Relaxed point defects in Ba2Y2O5 (C2/m)

Each is one defect in a periodic cell, named by the atoms that it adds and removes. Nearby atoms may have rearranged, and its site needn't be the most stable one. Unless it was free, the lattice is the bulk crystal's, which may come from another functional.

One interstitial Ni atom (Ba16NiO40Y16, charge +4), loosely relaxed in r2SCAN:
73
Lattice="3.9297 -8.5982 -5.8923 -3.9297 -8.5982 5.8923 -12.3456 0 0.0025" pbc="T T T"
O -8.382 -8.56 -5.811
Ba -3.921 -8.544 -5.753
O -4.724 -10.745 -4.275
O -4.725 -6.386 -4.285
O 1.502 -9.212 -4.095
O -8.527 -10.749 -3.616
O -7.996 -6.413 -3.621
Y -2.593 -10.747 -3.539
O -1.809 -8.644 -3.531
Y -8.531 -8.54 -3.544
Y -2.507 -6.406 -3.481
Ni -10.368 -10.749 -2.942
Y 0.262 -4.31 -2.521
Y 0.125 -12.954 -2.356
O -6.602 -12.864 -2.356
Y -5.844 -10.749 -2.361
O -6.601 -8.633 -2.355
Y 0.126 -8.546 -2.357
Y -5.905 -6.405 -2.413
O 0.151 -10.749 -2.273
O -0.411 -6.416 -2.285
O -6.593 -4.288 -2.225
O -9.895 -12.285 -1.797
O -9.893 -9.216 -1.8
O -3.702 -10.753 -1.624
O -3.687 -6.391 -1.61
O -9.906 -4.359 -1.59
Ba -10.554 -2.152 -0.213
Ba -1.559 -2.151 -0.165
Ba -10.653 -15.057 -0.098
Ba -4.494 -12.953 -0.148
O -0.029 -12.938 -0.094
O -0.032 -8.56 -0.096
Ba -4.494 -8.547 -0.148
Ba -10.653 -6.444 -0.094
Ba -4.439 -4.238 -0.093
O -6.168 -15.053 0.002
O -6.188 -10.75 -0.038
O -6.168 -6.444 0.002
O -6.163 -2.15 0.03
Ba -1.686 -15.039 0.084
Ba -7.902 -12.841 0.088
Ba -7.903 -8.657 0.089
Ba -1.687 -6.456 0.087
Ba -7.852 -4.354 0.139
O -12.31 -4.339 0.081
Ba -10.786 -10.749 0.161
Ba -1.788 -10.747 0.207
O -2.433 -12.948 1.58
O -8.619 -10.745 1.634
O -2.435 -8.545 1.58
O -8.653 -6.506 1.608
O -2.43 -3.686 1.799
O -5.75 -12.888 2.221
O -5.752 -8.61 2.22
O -11.927 -6.486 2.272
Y -12.463 -4.358 2.348
O -12.077 -10.749 2.395
Y -6.419 -10.75 2.386
Y -6.435 -6.492 2.413
O -5.739 -4.254 2.357
Y -12.604 -12.906 2.512
Y -12.604 -8.591 2.51
Y -3.667 -8.591 3.371
Y -9.853 -10.749 3.502
O -4.198 -10.749 3.491
Y -9.834 -6.495 3.479
O -4.34 -6.483 3.607
O -10.524 -8.611 3.666
O -7.652 -10.752 4.257
O -13.835 -8.549 4.302
O -7.617 -6.518 4.283
Ba -8.371 -8.662 5.805

One interstitial Ni atom (Ba16NiO40Y16), loosely relaxed in r2SCAN:
73
Lattice="3.9297 -8.5982 -5.8923 -3.9297 -8.5982 5.8923 -12.3456 0 0.0025" pbc="T T T"
Ba -3.901 -8.598 -5.75
O -4.668 -10.747 -4.255
O 1.415 -8.877 -4.158
O -4.703 -6.46 -4.247
Ni 1.206 -10.764 -3.809
O -7.84 -10.749 -3.65
O -1.839 -8.599 -3.592
O -7.999 -6.504 -3.622
Y -2.476 -10.747 -3.4
Y -8.652 -8.688 -3.425
Y -2.477 -6.446 -3.434
Y 0.294 -4.33 -2.485
Y -5.893 -10.747 -2.415
Y -5.927 -6.452 -2.409
Y 0.145 -12.897 -2.314
Y 0.152 -8.604 -2.312
O -6.585 -4.305 -2.279
O -6.58 -12.891 -2.216
O -6.577 -8.605 -2.216
O -0.427 -6.447 -2.235
O -0.557 -10.747 -2.056
O -9.849 -12.942 -1.562
O -3.695 -10.754 -1.574
O -9.857 -8.557 -1.565
O -3.682 -6.413 -1.586
O -9.847 -4.314 -1.623
Ba -10.662 -10.751 -0.151
Ba -1.541 -2.149 -0.236
Ba -10.635 -15.083 -0.111
Ba -4.462 -12.931 -0.142
Ba -4.464 -8.567 -0.148
Ba -10.637 -6.419 -0.099
Ba -4.451 -4.205 -0.101
Ba -10.558 -2.149 -0.148
O -6.16 -15.068 0.013
O -0.015 -12.952 0.022
O -6.155 -10.748 0.02
O -12.36 -8.547 0.026
O -6.158 -6.428 0.018
O 0 -4.268 -0.022
O -6.179 -2.149 -0.039
O -0.004 -0.03 -0.01
Ba -7.86 -12.919 0.148
Ba -7.86 -8.573 0.143
Ba -7.822 -4.299 0.141
Ba -1.687 -15.141 0.162
Ba -1.683 -6.35 0.168
Ba -1.75 -10.745 0.271
O -2.435 -13.021 1.599
O -8.651 -10.742 1.56
O -2.438 -8.467 1.598
O -8.631 -6.429 1.646
O -2.517 -4.042 1.73
O -11.944 -10.748 2.242
O -5.725 -12.903 2.26
Y -6.388 -10.749 2.328
O -5.723 -8.596 2.259
O -11.931 -6.396 2.273
O -5.767 -4.302 2.306
Y -12.543 -12.938 2.435
Y -12.546 -8.556 2.434
Y -6.409 -6.455 2.463
Y -12.582 -4.213 2.473
Y -9.862 -10.749 3.409
O -4.144 -10.745 3.382
Y -3.633 -8.565 3.407
Y -9.857 -6.449 3.481
O -10.516 -8.594 3.614
O -4.362 -6.454 3.664
O -7.64 -10.75 4.175
O -13.778 -8.595 4.268
O -7.614 -6.493 4.308
Ba -8.377 -8.694 5.796

One interstitial Ni atom (Ba16NiO40Y16, charge +1, atomic moments summing to 1 μB), loosely relaxed in r2SCAN:
73
Lattice="3.9297 -8.5982 -5.8923 -3.9297 -8.5982 5.8923 -12.3456 0 0.0025" pbc="T T T"
O -8.422 -8.618 -5.873
Ba -3.902 -8.589 -5.754
O -4.671 -10.745 -4.248
O 1.409 -8.919 -4.175
O -4.699 -6.455 -4.244
Ni 0.985 -10.749 -3.698
O -7.924 -10.749 -3.62
O -1.82 -8.593 -3.565
O -8 -6.472 -3.621
Y -2.484 -10.749 -3.451
Y -8.622 -8.642 -3.413
Y -2.484 -6.433 -3.439
Y 0.285 -4.303 -2.481
Y -5.909 -10.749 -2.408
Y -5.924 -6.438 -2.408
Y 0.177 -12.995 -2.303
Y 0.178 -8.503 -2.303
O -6.586 -4.294 -2.265
O -6.586 -12.898 -2.242
O -0.322 -10.748 -2.241
O -6.586 -8.598 -2.242
O -0.431 -6.401 -2.225
O -9.873 -12.974 -1.592
O -3.66 -10.753 -1.596
O -9.874 -8.533 -1.59
O -3.679 -6.411 -1.584
O -9.856 -4.294 -1.617
Ba -10.633 -10.75 -0.151
Ba -1.52 -2.15 -0.18
Ba -10.625 -15.1 -0.087
Ba -4.46 -12.921 -0.146
Ba -4.459 -8.579 -0.147
Ba -10.624 -6.4 -0.086
Ba -4.462 -4.239 -0.111
Ba -10.568 -2.151 -0.124
O -6.164 -15.067 0.008
O -0.031 -12.942 -0.016
O -6.157 -10.749 -0.009
O -0.032 -8.555 -0.016
O -6.164 -6.43 0.009
O -12.351 -4.281 0.016
O -6.168 -2.151 -0.006
Ba -7.857 -12.926 0.14
Ba -7.856 -8.569 0.139
Ba -7.83 -4.308 0.138
Ba -1.687 -15.122 0.169
Ba -1.695 -10.747 0.185
Ba -1.686 -6.376 0.167
O -2.434 -12.959 1.6
O -8.638 -10.744 1.577
O -2.436 -8.53 1.6
O -8.628 -6.436 1.649
O -2.52 -3.976 1.718
O -5.727 -12.896 2.24
O -11.92 -10.749 2.216
O -5.727 -8.602 2.24
Y -6.398 -10.749 2.344
O -11.929 -6.428 2.27
O -5.748 -4.308 2.327
Y -12.553 -12.914 2.443
Y -12.553 -8.584 2.443
Y -6.414 -6.466 2.454
Y -12.551 -4.259 2.479
Y -9.852 -10.749 3.42
Y -3.645 -8.597 3.412
O -4.229 -10.748 3.479
Y -9.853 -6.462 3.485
O -10.517 -8.605 3.627
O -4.362 -6.497 3.669
O -7.621 -10.753 4.213
O -13.787 -8.614 4.274
O -7.609 -6.497 4.308
Ba -8.393 -8.663 5.782

One interstitial Ni atom (Ba16NiO40Y16, charge +3, atomic moments summing to 1 μB), loosely relaxed in r2SCAN:
73
Lattice="3.9297 -8.5982 -5.8923 -3.9297 -8.5982 5.8923 -12.3456 0 0.0025" pbc="T T T"
O -8.406 -8.546 -5.843
Ba -3.908 -8.57 -5.737
O -4.693 -10.744 -4.283
O -4.724 -6.387 -4.288
O 1.474 -9.251 -4.088
O -8.028 -10.749 -3.73
O -1.83 -8.601 -3.587
O -8.002 -6.449 -3.619
Y -2.515 -10.749 -3.457
Y -8.497 -8.605 -3.549
Y -2.504 -6.406 -3.485
Ni 1.968 -10.749 -2.95
Y 0.261 -4.325 -2.513
Y -5.896 -10.749 -2.441
Y -5.907 -6.406 -2.413
O -6.581 -12.897 -2.31
Y 0.086 -12.892 -2.348
O -6.58 -8.6 -2.31
Y 0.085 -8.605 -2.347
O -0.407 -6.448 -2.28
O -0.384 -10.748 -2.167
O -6.598 -4.29 -2.227
O -9.883 -12.247 -1.81
O -9.884 -9.254 -1.81
O -3.718 -10.753 -1.615
O -3.686 -6.395 -1.609
O -9.9 -4.383 -1.593
Ba -4.502 -12.928 -0.162
Ba -4.502 -8.571 -0.161
Ba -10.548 -2.153 -0.23
Ba -1.539 -2.15 -0.169
Ba -10.653 -15.045 -0.103
O -0.005 -12.951 -0.055
O -0.004 -8.547 -0.053
Ba -10.653 -6.452 -0.102
Ba -4.434 -4.24 -0.088
O -6.17 -15.048 -0.002
O -6.209 -10.75 -0.029
O -6.17 -6.45 -0.002
O -12.336 -4.352 0.048
O -6.132 -2.15 0.022
Ba -1.687 -15.05 0.098
Ba -7.907 -12.838 0.083
Ba -7.906 -8.659 0.082
Ba -1.688 -6.447 0.096
Ba -10.801 -10.751 0.164
Ba -1.792 -10.747 0.225
Ba -7.838 -4.329 0.158
O -2.437 -12.974 1.586
O -8.638 -10.744 1.635
O -2.439 -8.516 1.587
O -8.654 -6.505 1.604
O -2.456 -3.646 1.805
O -5.74 -12.889 2.225
O -5.743 -8.61 2.223
O -11.934 -6.452 2.274
Y -12.426 -4.294 2.341
O -5.76 -4.3 2.305
O -12.077 -10.749 2.415
Y -6.412 -10.749 2.373
Y -6.434 -6.493 2.407
Y -12.6 -12.922 2.506
Y -12.601 -8.575 2.508
Y -3.67 -8.576 3.38
Y -9.858 -10.749 3.513
O -4.192 -10.749 3.472
Y -9.837 -6.493 3.48
O -4.338 -6.451 3.613
O -10.529 -8.609 3.662
O -7.632 -10.753 4.251
O -13.832 -8.523 4.301
O -7.617 -6.514 4.283
Ba -8.364 -8.661 5.806
